Relaxed structures from a DFT study of the aqueous cleavage of the Si-Si bond of Si(OH)3-SiH3 (a cluster model of silicon) by HF2⁻; 4 further explicit waters

They can include metastable forms and fragments. Learned potentials proposed many of the starting structures.

The reactants' complex (2 F, 15 H, 7 O and 2 Si atoms, charge -1, singlet), relaxed in B3LYP-D4 in a continuum of water:
26
pbc="F F F"
O 0.331 0.205 1.766
Si -1.088 -0.4 1.205
O -2.148 0.753 0.719
O -0.808 -1.385 -0.097
Si -2.073 -1.569 2.977
F 0.717 3.526 -0.519
F 1.883 1.684 0.26
O -0.367 -0.108 -2.572
O -1.487 2.161 -1.472
O 2.295 -0.039 -1.681
O 1.646 -2.406 -0.462
H 0.916 0.761 1.186
H -1.931 1.301 -0.089
H 0.078 -1.84 -0.148
H -1.17 -2.653 3.449
H -2.361 -0.674 4.131
H -3.354 -2.194 2.548
H 1.256 2.704 -0.161
H 0.603 -0.032 -2.431
H -0.655 -0.624 -1.788
H -0.74 2.726 -1.184
H -1.062 1.421 -1.971
H 3.123 0.139 -2.151
H 2.224 0.651 -0.971
H 2.164 -2.514 0.35
H 2.008 -1.594 -0.894

The products' complex (2 F, 15 H, 7 O and 2 Si atoms, charge -1, singlet), relaxed in B3LYP-D4 in a continuum of water:
26
pbc="F F F"
O 2.177 -0.166 -0.003
Si 1.138 -0.091 1.239
O 0.911 1.394 1.838
O -0.263 -0.832 0.862
Si 0.59 -3.849 -0.427
F 1.872 -0.943 2.398
F -1.22 2.566 1.182
O 1.756 1.679 -1.882
O -1.182 -0.409 -1.81
O -2.477 0.358 1.702
O -0.83 2.345 -1.353
H 2.054 0.506 -0.732
H 0.07 1.904 1.594
H -1.113 -0.475 1.254
H 1.413 -3.546 0.768
H 0.969 -5.19 -0.943
H 0.838 -2.84 -1.482
H -0.847 -3.864 -0.064
H 0.835 2.006 -1.711
H 2.329 2.448 -1.739
H -1.14 0.569 -1.744
H -0.838 -0.701 -0.943
H -2.099 1.27 1.549
H -2.655 0.307 2.653
H -1.272 3.066 -1.825
H -1.018 2.487 -0.379

An intermediate (2 F, 15 H, 7 O and 2 Si atoms, charge -1, singlet), relaxed in B3LYP-D4 in a continuum of water:
26
pbc="F F F"
O -0.283 0.4 0.629
Si -1.489 -0.615 -0.266
O -0.287 -1.759 -0.602
O -2.337 -0.732 1.18
Si -1.964 1.045 -1.866
F -2.69 -1.621 -1.078
F 0.634 -0.297 2.69
O 3.617 -0.797 -0.225
O -1.419 2.804 1.49
O 1.856 1.208 -0.806
O 1.778 -2.272 1.145
H 0.488 0.699 0.076
H -0.611 -2.514 -1.114
H -3.147 -1.254 1.098
H -1.864 0.501 -3.251
H -1.086 2.249 -1.814
H -3.366 1.534 -1.709
H 1.049 -2.174 0.486
H 3.013 -1.368 0.321
H 4.32 -0.519 0.381
H -1.007 1.965 1.183
H -1.12 3.467 0.851
H 2.541 0.509 -0.641
H 0.191 0.026 1.743
H 1.689 1.18 -1.76
H 1.496 -1.665 1.861

An intermediate (2 F, 15 H, 7 O and 2 Si atoms, charge -1, singlet), relaxed in B3LYP-D4 in a continuum of water:
26
pbc="F F F"
O 2.656 0.665 0.044
Si 2.301 -0.899 -0.203
O 1.016 -1.408 0.648
O 2.168 -1.337 -1.759
Si -0.582 0.452 2.725
F 3.617 -1.687 0.295
F 0.132 -0.326 -3.049
O -2.663 -0.409 -0.18
O 0.588 2.4 0.027
O -1.105 1.121 -1.671
O -1.156 -2.677 -0.461
H 1.929 1.34 0.023
H 0.584 -0.819 1.383
H 1.4 -0.982 -2.279
H -0.634 0.521 4.243
H -0.447 1.962 2.485
H -2.094 0.399 2.487
H -1.71 0.571 -1.082
H -2.186 -1.273 -0.275
H -2.536 -0.161 0.754
H 0.219 2.349 0.934
H 0.75 3.343 -0.14
H -0.496 1.616 -1.063
H -0.455 0.363 -2.384
H -0.323 -2.287 -0.101
H -0.972 -2.835 -1.399
